Relaxed point defects in ZnTeHg3S3 (R3m)

Each is one defect in a periodic cell, named by the atoms that it adds and removes. Nearby atoms may have rearranged, and its site needn't be the most stable one. Unless it was free, the lattice is the bulk crystal's, which may come from another functional.

One interstitial Hg atom (Hg19S18Te6Zn6, charge +1, atomic moments summing to 0.7 μB), loosely relaxed in r2SCAN:
49
Lattice="8.3508 -4.8214 3.5011 8.3508 4.8214 -3.5011 -4.1754 7.232 10.5034" pbc="T T T"
Te 8.316 4.845 -1.161
S 6.35 1.203 -0.848
Hg 10.503 3.612 -0.102
Hg 12.579 0.021 0.053
Hg 4.167 0.102 0.091
Hg 6.158 3.658 0.077
Te 8.219 0.047 2.336
S 2.126 3.641 2.513
S 10.597 3.583 2.471
S 12.392 -0.025 2.584
S 4.162 0.241 2.615
S 6.082 3.707 2.606
S 6.367 -3.624 2.668
Zn 4.117 2.527 3.047
Zn 12.355 2.213 3.12
Hg 8.336 2.622 3.279
Hg 10.311 -1.268 3.486
Hg 6.325 6.234 3.537
Hg 6.134 -1.126 3.675
Hg 2.215 5.915 3.749
Hg 0.313 2.312 3.78
Hg 10.65 5.75 3.769
Te 3.84 2.669 5.71
Te 12.459 2.467 5.816
S 8.809 2.92 5.836
S 6.089 -1.783 6.063
Hg 6.476 2.376 6.083
S 6.347 6.038 6.079
S 0.146 2.546 6.241
S 1.898 6.089 6.193
S 10.441 6.201 6.19
S 4.151 9.785 6.273
Zn 8.433 5.104 6.583
Zn 0.045 4.818 6.81
Hg 6.233 8.434 7.147
Hg 4.121 5.049 7.167
Hg 2.028 8.579 7.166
Hg 12.35 4.832 7.299
Hg 6.232 0.162 7.637
Te 8.318 4.828 9.232
Te 0.023 4.839 9.436
S 4.26 5.061 9.653
S 6.176 8.382 9.667
S 6.323 1.062 9.997
Zn 4.166 7.334 10.203
Hg 6.284 3.599 10.605
Hg 2.232 3.862 10.691
S 6.114 3.541 13.128
Zn 4.135 2.447 13.692

One interstitial Zn atom (Hg18S18Te6Zn7, charge +2), loosely relaxed in r2SCAN:
49
Lattice="8.3508 -4.8214 3.5011 8.3508 4.8214 -3.5011 -4.1754 7.232 10.5034" pbc="T T T"
Te 8.338 4.776 -1.122
S 10.334 1.126 -0.76
Hg 6.162 3.535 0.006
Hg 4.15 -0.09 0.082
Hg 12.597 -0.002 0.144
Hg 10.491 3.619 0.087
Te 8.309 -0.064 2.348
S 4.187 0.081 2.61
S 2.222 3.46 2.604
S 10.686 3.64 2.608
S 6.366 -3.638 2.7
S 12.5 0.114 2.677
S 6.186 3.565 2.714
Zn 4.221 2.346 3.094
Zn 12.587 2.382 3.21
Hg 8.705 2.356 3.52
Hg 6.263 6.309 3.454
Hg 10.438 -1.254 3.573
Hg 0.04 2.399 3.608
Hg 6.181 -1.199 3.665
Hg 10.25 5.927 3.743
Hg 2.305 5.684 3.796
Zn 6.382 3.652 5.129
Te 12.34 2.465 5.848
Te 4.103 2.372 5.853
S 8.279 2.623 6.035
S 6.394 5.833 5.992
S 0.078 2.558 6.122
S 6.196 -1.307 6.183
S 1.933 6.017 6.207
S 10.436 6.049 6.206
S 4.094 9.812 6.181
Zn -0.005 4.824 6.71
Zn 8.49 4.91 6.668
Hg 6.099 1.016 7.241
Hg 3.983 4.83 7.236
Hg 12.602 4.883 7.178
Hg 2.021 8.537 7.185
Hg 6.117 8.789 7.33
Te 8.299 4.823 9.31
Te -0.049 4.68 9.36
S 6.391 1.159 9.697
S 4.189 4.96 9.7
S -2.195 8.338 9.689
S 2.156 8.326 9.681
Zn 4.167 7.246 10.205
Hg 6.25 3.634 10.699
Hg 2.135 3.697 10.703
Zn 4.151 2.453 13.734

One interstitial Zn atom (Hg18S18Te6Zn7, charge +1, atomic moments summing to 0.6 μB), loosely relaxed in r2SCAN:
49
Lattice="8.3508 -4.8214 3.5011 8.3508 4.8214 -3.5011 -4.1754 7.232 10.5034" pbc="T T T"
Te 8.302 4.752 -1.141
S 1.977 1.109 -0.802
Hg 10.471 3.593 0.042
Hg 4.182 -0.03 0.065
Hg 12.601 0.019 0.15
Hg 6.172 3.527 0.207
Te 8.316 0.003 2.331
S 4.18 0.074 2.599
S 2.193 3.473 2.564
S 10.674 3.627 2.568
S 6.378 -3.638 2.695
S 12.514 0.12 2.664
S 6.147 3.551 2.85
Zn 4.152 2.333 3.118
Zn 12.557 2.377 3.146
Hg 10.451 -1.237 3.511
Hg 6.268 6.295 3.483
Hg 0.049 2.364 3.596
Hg 8.738 2.371 3.596
Hg 6.208 -1.181 3.652
Hg 2.308 5.707 3.752
Hg 10.288 5.95 3.762
Zn 6.369 3.66 5.234
Te 4.101 2.383 5.846
Te 12.372 2.465 5.818
S 6.399 5.891 6.043
S 0.052 2.567 6.102
S 8.303 2.637 6.093
S 6.194 -1.342 6.154
S 1.919 6.009 6.168
S 4.123 9.798 6.18
S 10.428 6.052 6.264
Zn -0.023 4.821 6.679
Zn 8.487 4.929 6.725
Hg 6.105 0.986 7.209
Hg 3.993 4.854 7.218
Hg 12.584 4.871 7.184
Hg 2.037 8.51 7.155
Hg 6.172 8.706 7.271
Te -0.031 4.729 9.333
Te 8.295 4.826 9.338
S 2.178 8.333 9.644
S 6.372 1.151 9.683
S 4.188 4.955 9.696
S 6.156 8.33 9.701
Zn 4.154 7.241 10.178
Hg 6.221 3.599 10.69
Hg 2.126 3.695 10.7
Zn 4.156 2.439 13.731

S in place of one Hg atom (Hg17S19Te6Zn6, charge +2), loosely relaxed in r2SCAN:
48
Lattice="8.3508 -4.8214 3.5011 8.3508 4.8214 -3.5011 -4.1754 7.232 10.5034" pbc="T T T"
Te 8.245 4.859 -1.135
S 6.359 1.273 -0.804
S 1.89 1.149 -0.709
Hg 10.35 3.484 0.02
Hg 12.591 -0.155 0.139
Hg 4.294 0.104 0.157
Hg 6.108 3.777 0.246
Te 8.368 0.048 2.442
S 10.518 3.549 2.576
S 4.076 0.137 2.675
S 12.415 0.096 2.664
S 6.199 3.576 2.723
S 2.379 3.692 2.815
Zn 4.282 2.388 3.244
Zn 12.321 2.32 3.26
Hg 6.154 -1.176 3.487
Hg 6.371 6.042 3.589
Hg 8.39 2.463 3.739
Hg 10.705 5.842 3.68
Hg 10.375 -1.265 3.826
Hg 0.551 2.236 3.76
Te 12.603 2.534 5.896
Te 4.613 2.207 6.069
S 2.214 5.826 6.098
S 6.395 6.121 6.129
S 6.084 -1.456 6.198
S 0.238 2.337 6.218
S 8.357 2.779 6.17
S 10.29 6.183 6.161
S 4.001 9.819 6.268
Zn 0.298 4.613 6.506
Zn 8.355 5.005 6.667
S 6.526 0.475 6.907
Hg 10.334 1.509 7.088
Hg 6.154 8.584 7.14
Hg 4.479 4.852 7.175
Hg 1.989 8.177 7.213
Hg 11.985 4.768 7.358
S 6.536 0.616 8.901
Te -0.224 5.019 9.139
Te 8.245 4.633 9.386
S 6.178 8.313 9.638
S 10.405 8.428 9.596
S 4.016 5.077 9.653
Zn 4.132 7.353 10.228
Hg 1.829 3.866 10.566
Hg 6.012 4.212 10.942
Zn 4.024 2.479 13.695

S in place of one Hg atom (Hg17S19Te6Zn6, charge +1, atomic moments summing to 0.6 μB), loosely relaxed in r2SCAN:
48
Lattice="8.3508 -4.8214 3.5011 8.3508 4.8214 -3.5011 -4.1754 7.232 10.5034" pbc="T T T"
Te 8.33 4.784 -1.167
S 6.32 1.252 -0.773
Hg 12.544 -0.08 0.123
Hg 10.444 3.506 0.106
Hg 4.226 0.043 0.197
Hg 6.149 3.756 0.179
Te 8.335 0.075 2.437
S 10.54 3.571 2.632
S 10.256 -3.654 2.739
S 12.425 0.092 2.658
S 4.112 0.177 2.707
S 6.193 3.602 2.676
S 2.321 3.686 2.77
Zn 12.355 2.331 3.271
Zn 4.256 2.472 3.322
Hg 6.161 -1.17 3.589
Hg 6.367 6.029 3.619
Hg 8.381 2.524 3.738
Hg 10.373 -1.222 3.777
Hg 0.542 2.205 3.771
Te 12.583 2.495 5.918
Te 4.616 2.298 5.976
S 2.102 5.925 6.11
S 10.292 6.156 6.13
S 6.161 -1.635 6.224
S 0.233 2.336 6.238
S 8.311 2.782 6.186
S 6.351 6.101 6.153
S 4.036 9.824 6.26
Zn 0.232 4.637 6.498
Zn 8.336 5.017 6.648
S 6.731 0.289 6.977
Hg 2.434 1.163 7.103
Hg 10.286 1.459 7.062
Hg 4.274 4.811 7.074
Hg 6.189 8.525 7.127
Hg 1.97 8.304 7.241
Hg 11.971 4.76 7.353
S 6.55 0.503 8.955
Te -0.176 4.974 9.178
Te 8.243 4.681 9.368
S 4.006 5.09 9.62
S 6.155 8.343 9.648
Zn 4.115 7.353 10.232
Hg 1.896 3.795 10.587
Hg 5.997 4.221 10.879
S 2.077 3.62 13.118
Zn 4.052 2.497 13.67

S in place of one Zn atom (Hg18S19Te6Zn5, charge +2), loosely relaxed in r2SCAN:
48
Lattice="8.3508 -4.8214 3.5011 8.3508 4.8214 -3.5011 -4.1754 7.232 10.5034" pbc="T T T"
Te 8.404 4.723 -1.099
S 14.776 1.132 -0.686
Hg 6.276 3.471 0.122
Hg 10.547 3.494 0.11
Hg 4.163 -0.06 0.223
Hg 12.614 -0.275 0.288
Te 8.412 -0.022 2.408
S 10.472 3.409 2.649
S 4.2 0.126 2.734
S 12.596 0.109 2.749
S 2.267 3.481 2.672
S 6.247 3.451 2.678
Hg 6.143 5.928 2.865
Zn 12.518 2.415 3.216
Zn 4.235 2.418 3.3
Hg 0.008 2.432 3.405
Hg 10.533 -1.253 3.643
Hg 6.254 -1.167 3.667
Hg 1.979 5.829 3.652
Hg 8.356 2.258 3.949
S 9.06 6.475 5.626
S 5.8 6.412 5.761
Te 12.275 2.583 5.877
Te 4.309 2.386 5.978
S -0.073 2.516 5.982
S 6.133 -1.315 6.174
S 1.971 5.903 6.207
Hg 1.962 1.051 6.33
S 7.524 5.519 6.321
S 4.117 9.818 6.27
S 8.376 2.426 6.384
Zn 0.066 4.728 6.782
Hg 6.44 1.027 7.194
Hg 3.949 4.756 7.264
Hg 1.952 8.308 7.314
Hg 6.183 8.802 7.294
Hg 13.068 4.695 7.418
Te 8.576 4.793 9.173
Te 0.189 4.607 9.504
S 4.465 5.002 9.689
S -2.081 8.315 9.678
S 6.325 8.3 9.721
S 6.514 1.132 9.753
S 2.235 8.231 9.768
Zn 4.319 7.287 10.246
Hg 6.646 3.63 10.692
Hg 2.555 4.158 10.997
Zn 4.26 2.464 13.767

S in place of one Zn atom (Hg18S19Te6Zn5, charge +1, atomic moments summing to 0.7 μB), loosely relaxed in r2SCAN:
48
Lattice="8.3508 -4.8214 3.5011 8.3508 4.8214 -3.5011 -4.1754 7.232 10.5034" pbc="T T T"
Te 8.385 4.767 -1.131
S 14.762 1.117 -0.774
S 2.046 1.157 -0.814
S 6.432 1.063 -0.721
S 10.484 1.097 -0.73
Hg 10.53 3.577 0.103
Hg 4.129 -0.037 0.188
Hg 6.318 3.51 0.191
Hg 12.628 -0.274 0.252
Te 8.372 -0.007 2.397
S 10.474 3.43 2.633
S 4.231 0.109 2.709
S 12.617 0.106 2.734
S 2.306 3.452 2.659
S 6.241 3.495 2.737
Hg 6.101 5.995 2.922
Zn 12.5 2.403 3.216
Hg 10.23 5.878 3.185
Zn 4.257 2.371 3.325
Hg 0.039 2.446 3.465
Hg 10.53 -1.17 3.634
Hg 6.269 -1.234 3.672
Hg 2.03 5.756 3.718
Hg 8.405 2.284 3.929
S 9.314 6.058 5.747
S 5.924 6.44 5.775
Te 12.217 2.609 5.866
Te 4.199 2.37 6.002
S -0.101 2.566 6.014
S 7.558 5.219 6.065
S 6.123 -1.34 6.176
S 2 5.951 6.236
S 4.155 9.804 6.283
S 8.415 2.274 6.376
Zn 0.059 4.798 6.735
Hg 6.371 1.05 7.138
Hg 4.074 4.83 7.196
Hg 1.921 8.413 7.345
Hg 6.261 8.749 7.344
Hg 13.061 4.724 7.415
Te 8.528 4.771 9.141
Te 0.118 4.744 9.434
S 6.481 1.174 9.713
S 4.439 4.996 9.674
Zn 4.304 7.268 10.238
Hg 6.622 3.669 10.728
Hg 2.394 4.152 10.862
Zn 4.241 2.456 13.701

S in place of one Zn atom (Hg18S19Te6Zn5, charge +3, atomic moments summing to 0.7 μB), loosely relaxed in r2SCAN:
48
Lattice="8.3508 -4.8214 3.5011 8.3508 4.8214 -3.5011 -4.1754 7.232 10.5034" pbc="T T T"
Te 8.36 4.771 -1.134
S 10.322 1.155 -0.748
S 14.748 1.154 -0.721
Hg 6.227 3.521 0.077
Hg 4.18 0.021 0.156
Hg 12.529 0.161 0.242
Hg 10.503 3.66 0.15
Te 8.361 -0.059 2.348
S 2.204 3.447 2.638
S 6.216 3.437 2.634
S 4.198 0.121 2.674
S 12.526 0.101 2.739
S 10.491 3.441 2.675
Zn 4.197 2.401 3.218
Hg 6.321 5.889 3.16
Hg 10.338 5.89 3.151
Zn 12.501 2.394 3.262
Hg 10.469 -1.265 3.627
Hg -0.035 2.411 3.559
Hg 2.068 5.791 3.608
Hg 6.244 -1.147 3.705
Hg 8.33 2.31 3.741
Te 4.241 2.464 5.903
Te 12.423 2.472 5.929
S 9.934 6.091 6.022
S -0.015 2.56 6.101
S 1.961 5.978 6.145
S 6.561 6.052 6.055
S 6.109 -1.325 6.196
S 8.39 2.227 6.194
S 4.156 9.802 6.243
S 8.279 5.172 6.58
Zn 0.018 4.832 6.682
Hg 2.061 8.401 7.045
Hg 6.316 1.084 7.067
Hg 6.271 8.756 7.336
Hg 3.765 4.687 7.374
Hg 13.007 4.682 7.373
Te 8.334 4.959 9.311
Te 0.037 4.79 9.368
S 6.419 1.151 9.632
S 2.141 8.348 9.58
S -2.134 8.355 9.619
S 4.248 5.001 9.746
Zn 4.129 7.31 10.208
Hg 6.305 3.528 10.606
Hg 2.152 4.049 10.897
Zn 4.238 2.468 13.733

Te in place of one Hg atom (Hg17S18Te7Zn6, charge +2), loosely relaxed in r2SCAN:
48
Lattice="8.3508 -4.8214 3.5011 8.3508 4.8214 -3.5011 -4.1754 7.232 10.5034" pbc="T T T"
Te 8.262 4.752 -1.17
S 6.329 1.222 -0.77
S 1.883 1.117 -0.717
Hg 10.437 3.561 0.022
Hg 12.53 -0.106 0.124
Hg 4.235 0.026 0.163
Hg 6.113 3.71 0.202
Te 8.301 0.009 2.448
S 10.484 3.511 2.575
S 12.383 0.014 2.664
S 4.14 0.128 2.678
S 6.145 3.623 2.717
S 2.256 3.566 2.792
Zn 12.332 2.264 3.164
Zn 4.245 2.387 3.227
Hg 6.164 -1.288 3.62
Hg 6.394 6.109 3.592
Hg 0.196 2.24 3.691
Hg 8.31 2.488 3.657
Hg 10.545 5.775 3.686
Hg 2.394 6.035 3.659
Hg 10.351 -1.263 3.772
Te 12.666 2.607 5.823
Te 4.454 2.27 6.038
S 6.031 -1.591 6.145
S 6.352 6.073 6.131
S 0.22 2.432 6.186
S 8.597 2.813 6.154
S 2.172 5.891 6.168
S 10.28 6.162 6.16
S 4.076 9.782 6.253
Zn 0.192 4.735 6.494
Zn 8.318 5.045 6.721
Te 6.841 0.86 6.765
Hg 4.377 4.878 7.213
Hg 2.045 8.326 7.236
Hg 6.226 8.509 7.173
Hg 11.988 4.773 7.357
S 6.605 0.989 9.107
Te -0.184 4.949 9.17
Te 8.26 4.657 9.39
S 10.413 8.371 9.589
S 4.049 5.065 9.696
S 6.163 8.337 9.675
Zn 4.129 7.354 10.26
Hg 1.885 3.838 10.596
Hg 6.053 4.132 10.921
Zn 4.021 2.447 13.68

Te in place of one Hg atom (Hg17S18Te7Zn6, charge +1, atomic moments summing to 0.6 μB), loosely relaxed in r2SCAN:
48
Lattice="8.3508 -4.8214 3.5011 8.3508 4.8214 -3.5011 -4.1754 7.232 10.5034" pbc="T T T"
Te 8.294 4.76 -1.169
S 1.881 1.105 -0.758
S 6.327 1.243 -0.787
Hg 12.546 -0.092 0.117
Hg 10.455 3.549 0.059
Hg 4.252 0.045 0.186
Hg 6.126 3.752 0.188
Te 8.258 0.034 2.44
S 10.463 3.535 2.606
S 12.379 0.042 2.659
S 4.14 0.145 2.691
S 2.262 3.56 2.727
S 6.132 3.64 2.701
Zn 12.319 2.307 3.193
Zn 4.223 2.421 3.294
Hg 10.656 5.897 3.619
Hg 6.402 6.114 3.612
Hg 6.157 -1.257 3.666
Hg 10.334 -1.254 3.715
Hg 0.243 2.243 3.724
Hg 8.28 2.51 3.664
Hg 2.433 5.981 3.693
Te 12.656 2.593 5.846
Te 4.466 2.28 5.954
S 6.306 6.08 6.15
S 10.242 6.151 6.132
S 6.054 -1.646 6.156
S 0.2 2.442 6.214
S 8.627 2.808 6.151
S 2.134 5.909 6.189
S 4.062 9.788 6.233
Zn 0.153 4.743 6.555
Zn 8.268 5.032 6.712
Te 7.1 0.711 6.859
Hg 4.305 4.734 7.141
Hg 2.023 8.318 7.213
Hg 6.2 8.497 7.173
Hg 11.985 4.811 7.319
S 6.621 0.986 9.154
Te -0.18 4.955 9.224
Te 8.247 4.678 9.389
S 4.031 5.051 9.644
S 10.418 8.388 9.593
S 6.141 8.328 9.682
Zn 4.104 7.32 10.243
Hg 1.902 3.802 10.586
Hg 6.017 4.1 10.87
Zn 4.016 2.448 13.677

Te in place of one Zn atom (Hg18S18Te7Zn5, charge +2), loosely relaxed in r2SCAN:
48
Lattice="8.3508 -4.8214 3.5011 8.3508 4.8214 -3.5011 -4.1754 7.232 10.5034" pbc="T T T"
Te 8.355 4.8 -1.147
S 10.308 1.187 -0.767
Hg 4.186 0.029 0.129
Hg 12.535 0.219 0.107
Hg 6.234 3.601 0.135
Hg 10.477 3.706 0.174
Te 8.338 -0.059 2.356
S 4.195 0.112 2.65
S 12.513 0.067 2.63
S 2.211 3.455 2.646
S 6.397 -3.645 2.712
S 6.183 3.551 2.666
S 10.541 3.554 2.69
Zn 12.498 2.342 3.174
Zn 4.217 2.382 3.17
Hg 6.251 6.01 3.514
Hg 10.449 6.017 3.54
Hg 10.465 -1.238 3.635
Hg 8.364 2.405 3.576
Hg 6.226 -1.15 3.711
Hg 0.023 2.377 3.67
Hg 2.177 5.798 3.694
Te 4.239 2.436 5.841
Te 12.443 2.424 5.844
S 6.133 6.154 6.128
S 6.141 -1.371 6.198
S 8.355 2.198 6.161
S 0.002 2.514 6.187
S 1.941 5.958 6.181
S 10.55 6.13 6.154
S 4.152 9.822 6.179
Te 8.346 4.824 6.458
Zn -0.007 4.79 6.724
Hg 2.214 8.373 7.094
Hg 6.158 1.002 7.173
Hg 4.041 4.791 7.209
Hg 12.693 4.773 7.212
Hg 6.214 8.627 7.27
Te 8.348 4.85 9.282
Te -0.009 4.799 9.372
S 2.16 8.392 9.616
S 6.399 1.141 9.668
S 4.196 5.007 9.681
Zn 4.139 7.298 10.221
Hg 6.122 3.544 10.602
Hg 2.121 3.834 10.754
S 6.193 3.555 13.119
Zn 4.215 2.469 13.717

Te in place of one Zn atom (Hg18S18Te7Zn5, charge +1, atomic moments summing to 0.6 μB), loosely relaxed in r2SCAN:
48
Lattice="8.3508 -4.8214 3.5011 8.3508 4.8214 -3.5011 -4.1754 7.232 10.5034" pbc="T T T"
Te 8.354 4.8 -1.139
S 1.993 1.126 -0.807
S 14.717 1.148 -0.772
S 10.331 1.161 -0.751
Hg 4.192 -0.002 0.131
Hg 6.228 3.593 0.125
Hg 10.488 3.662 0.136
Hg 12.528 -0.003 0.169
Te 8.333 -0.097 2.35
S 4.206 0.106 2.66
S 12.51 0.106 2.687
S 2.223 3.476 2.671
S 6.178 3.56 2.656
S 10.543 3.575 2.66
Zn 4.221 2.38 3.171
Zn 12.485 2.383 3.21
Hg 6.218 6.053 3.437
Hg 8.375 2.39 3.503
Hg 6.225 -1.206 3.714
Hg 10.466 -1.231 3.655
Hg 0.012 2.4 3.652
Hg 2.151 5.822 3.754
Te 4.305 2.476 5.831
Te 12.382 2.459 5.86
S 8.374 2.169 6.091
Te 8.33 4.817 6.095
S 10.528 6.127 6.08
S 6.126 6.181 6.055
S 6.127 -1.335 6.216
S 0.006 2.525 6.171
S 1.947 5.966 6.23
S 4.124 9.798 6.209
Zn -0.008 4.798 6.724
Hg 2.151 1.242 6.98
Hg 6.204 1.059 7.22
Hg 4.083 4.835 7.222
Hg 12.673 4.814 7.24
Hg 2.031 8.463 7.17
Hg 6.183 8.615 7.286
Te 8.337 4.834 9.285
Te -0.018 4.765 9.386
S 6.398 1.158 9.71
S 4.218 4.968 9.7
S 2.189 8.368 9.674
Zn 4.176 7.249 10.209
Hg 6.305 3.641 10.703
Hg 2.141 3.815 10.765
Zn 4.178 2.435 13.718

Hg in place of one S atom (Hg19S17Te6Zn6, charge +2), loosely relaxed in r2SCAN:
48
Lattice="8.3508 -4.8214 3.5011 8.3508 4.8214 -3.5011 -4.1754 7.232 10.5034" pbc="T T T"
Te 8.328 4.8 -1.141
S 6.364 1.211 -0.774
S 1.943 1.168 -0.736
Hg 12.497 -0.046 0.124
Hg 10.469 3.595 0.072
Hg 4.221 0.112 0.154
Hg 6.211 3.683 0.2
Te 8.345 -0.017 2.37
S 12.531 0.127 2.65
S 10.564 3.5 2.605
S 4.174 0.126 2.672
S 2.254 3.575 2.68
S 6.155 3.577 2.713
Zn 4.203 2.4 3.245
Zn 12.536 2.404 3.15
Hg 6.196 -1.303 3.536
Hg 0.145 2.406 3.627
Hg 8.365 2.457 3.571
Hg 2.243 5.985 3.598
Hg 6.254 6.016 3.64
Hg 10.475 -1.114 3.681
Hg 10.458 5.819 3.67
Te 12.626 2.567 5.835
Te 4.113 2.43 5.918
S 6.226 -1.383 6.105
S 8.477 2.532 6.134
S 2.122 6.013 6.136
S 0.067 2.421 6.152
S 6.356 5.986 6.151
S 10.175 6.016 6.173
S 4.154 9.776 6.247
Hg 6.45 1.085 6.441
Zn 8.249 4.793 6.709
Zn 0.595 4.506 6.805
Hg 4.302 4.862 7.189
Hg 6.252 8.387 7.162
Hg 2.067 8.459 7.25
Hg 11.978 4.73 7.375
Te -0.108 4.914 9.284
Te 8.273 4.686 9.382
Hg 6.476 1.08 9.552
S 10.488 8.314 9.639
S 4.046 5.008 9.68
S 6.162 8.354 9.664
Zn 4.158 7.299 10.227
Hg 1.938 3.693 10.659
Hg 6.074 4.105 10.885
Zn 4.131 2.437 13.722

Hg in place of one S atom (Hg19S17Te6Zn6, charge +4), loosely relaxed in r2SCAN:
48
Lattice="8.3508 -4.8214 3.5011 8.3508 4.8214 -3.5011 -4.1754 7.232 10.5034" pbc="T T T"
Te 8.337 4.813 -1.079
S 6.331 1.227 -0.756
S 1.884 1.206 -0.682
Hg 4.158 0.189 0.136
Hg 10.535 3.62 0.073
Hg 12.375 -0.084 0.166
Hg 6.214 3.692 0.226
Te 8.327 -0.016 2.371
S 10.57 3.442 2.597
S 4.185 0.135 2.657
S 12.537 0.109 2.666
S 2.264 3.606 2.719
S 6.126 3.6 2.732
Zn 12.556 2.381 3.158
Zn 4.192 2.399 3.294
Hg 6.173 -1.337 3.492
Hg 8.317 2.503 3.52
Hg 0.159 2.46 3.641
Hg 10.456 5.751 3.604
Hg 2.23 6.039 3.584
Hg 6.236 6.039 3.642
Hg 10.461 -1.003 3.742
Te 12.649 2.641 5.838
Te 4.167 2.361 5.959
S 6.248 -1.423 6.074
S 8.498 2.557 6.1
S 2.164 6.027 6.132
S 6.354 6.022 6.148
S 10.137 6.038 6.139
S 0.081 2.395 6.164
Hg 6.555 1.018 6.295
S 4.104 9.781 6.266
Zn 8.214 4.797 6.711
Zn 0.821 4.388 6.82
Hg 4.344 4.838 7.112
Hg 6.194 8.398 7.168
Hg 2.002 8.417 7.284
Hg 11.922 4.784 7.358
Hg -1.995 5.966 7.505
Te -0.017 4.872 9.315
Te 8.221 4.646 9.391
S 4.021 5.027 9.632
S 10.42 8.268 9.675
S 6.125 8.369 9.664
Zn 4.117 7.322 10.239
Hg 2.24 3.561 10.705
Hg 6.01 4.12 10.908
Zn 4.088 2.437 13.819

Hg in place of one S atom (Hg19S17Te6Zn6, charge -2), loosely relaxed in r2SCAN:
48
Lattice="8.3508 -4.8214 3.5011 8.3508 4.8214 -3.5011 -4.1754 7.232 10.5034" pbc="T T T"
Te 8.378 4.788 -1.007
S 6.339 1.274 -0.893
S 14.702 0.987 -0.675
S 1.935 1.154 -0.676
Hg 4.252 0.078 0.104
Hg 12.436 -0.151 0.195
Hg 10.529 3.52 0.166
Hg 6.138 3.685 0.175
Te 8.333 0.038 2.325
S 4.155 0.167 2.647
S 12.4 0.042 2.734
S 10.597 3.47 2.681
S 6.138 3.599 2.708
S 2.243 3.678 2.782
Zn 12.544 2.298 3.324
Zn 4.179 2.45 3.343
Hg 6.199 -1.266 3.529
Hg 0.049 2.533 3.587
Hg 8.371 2.474 3.697
Hg 6.094 6.053 3.652
Hg 10.314 -1.257 3.782
S 6.121 -1.483 6.03
Te 4.448 2.245 5.963
Te 12.59 2.799 5.959
S 10.139 5.784 6.044
S 2.383 5.975 6.046
S 0.062 2.486 6.15
S 4.12 9.741 6.077
S 8.144 2.427 6.18
S 6.443 6.011 6.159
Zn 0.707 4.593 6.707
Zn 8.261 4.654 6.746
Hg 10.391 1.476 6.936
Hg 2.152 1.198 7.011
Hg 2.099 8.425 7.014
Hg 6.15 8.536 6.982
Hg 4.416 4.734 7.148
Hg 6.109 0.52 7.845
Te 0.145 4.788 9.387
Te 8.066 4.62 9.457
S 3.88 5.179 9.586
S 6.216 8.378 9.577
Zn 4.175 7.401 10.13
Hg 7.247 1.548 10.223
Hg 4.361 1.102 10.314
Zn 12.545 7.104 10.355
Hg 5.427 3.669 10.823
Hg 1.711 3.176 10.898

Hg in place of one S atom (Hg19S17Te6Zn6, charge -4), relaxed in r2SCAN:
48
Lattice="8.3508 -4.8214 3.5011 8.3508 4.8214 -3.5011 -4.1754 7.232 10.5034" pbc="T T T"
Te 8.364 4.962 -0.88
S 6.299 1.256 -0.817
S 10.446 1.322 -0.784
Hg 12.637 0.087 0.038
Hg 10.668 3.769 0.06
Hg 6.207 3.626 0.199
Te 8.374 -0.015 2.332
S 12.515 0.067 2.622
S 4.295 0.231 2.639
S 10.516 3.354 2.577
S 2.143 3.633 2.681
S 6.045 3.68 2.721
S 6.661 -3.737 2.75
Zn 12.481 2.287 3.309
Zn 4.085 2.475 3.367
Hg 10.564 5.794 3.412
Hg -0.211 2.812 3.523
Hg 6.258 6.298 3.54
Hg 10.508 -1.387 3.59
Hg 8.208 2.473 3.575
Hg 6.276 -1.302 3.659
S 9.604 6.02 5.676
Te 12.365 2.689 5.927
Te 4.386 2.311 5.986
S 0.084 2.441 6.05
S 5.914 -1.187 6.128
S 8.067 2.405 6.079
S 6.142 5.955 6.076
S 1.692 6.054 6.177
S 4.293 9.672 6.466
Zn 8.068 4.642 6.559
Hg 11.971 5.81 6.747
Hg 3.851 4.864 6.831
Hg 10.226 1.332 7.05
Zn 0.297 4.482 7.139
Hg 6.438 8.332 7.119
Hg 2.032 8.686 7.102
Hg -2.184 4.93 7.613
Hg 6.426 0.941 8.141
Te 8.214 4.872 9.277
S 4.423 5.445 9.288
S -2.076 8.268 9.718
Te 0.623 4.463 9.829
Zn 4.201 7.554 10.153
Hg 6.196 2.969 10.279
Hg -0.016 7.031 10.533
Zn -3.97 7.107 10.512
Hg 3.351 3.805 10.857

Hg in place of one Te atom (Hg19S18Te5Zn6, charge +2), loosely relaxed in r2SCAN:
48
Lattice="8.3508 -4.8214 3.5011 8.3508 4.8214 -3.5011 -4.1754 7.232 10.5034" pbc="T T T"
Hg 8.354 4.783 -1.168
S 1.949 1.117 -0.801
S 14.729 1.122 -0.809
Hg 4.179 0.007 0.094
Hg 12.508 0.004 0.089
Hg 5.914 3.428 0.197
Hg 10.782 3.435 0.199
Te 8.349 0.046 2.339
S 4.164 0.105 2.63
S 12.54 0.11 2.629
S 2.185 3.488 2.645
S 6.15 3.546 2.672
S 10.558 3.546 2.671
Zn 4.179 2.377 3.239
Zn 12.531 2.38 3.241
Hg 6.311 -1.236 3.618
Hg 10.388 -1.228 3.626
Hg 8.355 2.449 3.678
Hg -0.01 2.759 3.678
Hg 2.053 6.032 3.672
Hg 6.289 6.03 3.674
Hg 10.442 6.028 3.674
Te 4.197 2.391 5.872
Te 12.527 2.355 5.869
S 6.162 -1.325 6.141
S 0.006 2.493 6.16
S 8.356 2.534 6.178
S 1.978 5.936 6.178
S 6.367 5.947 6.174
S 10.331 5.957 6.181
S 4.174 9.738 6.165
Zn 0.005 4.797 6.714
Zn 8.355 4.823 6.699
Hg 12.507 4.821 7.098
Hg 2.084 8.407 7.06
Hg 6.26 8.398 7.067
Hg 6.301 1.233 7.183
Hg 4.174 4.838 7.158
Te 0.039 4.807 9.363
Te 8.3 4.79 9.354
S 2.215 8.422 9.619
S 6.124 8.434 9.619
S 6.368 1.103 9.689
S 4.182 4.973 9.678
Zn 4.174 7.251 10.204
Hg 2.155 3.59 10.63
Hg 6.203 3.556 10.643
Zn 4.163 2.365 13.443
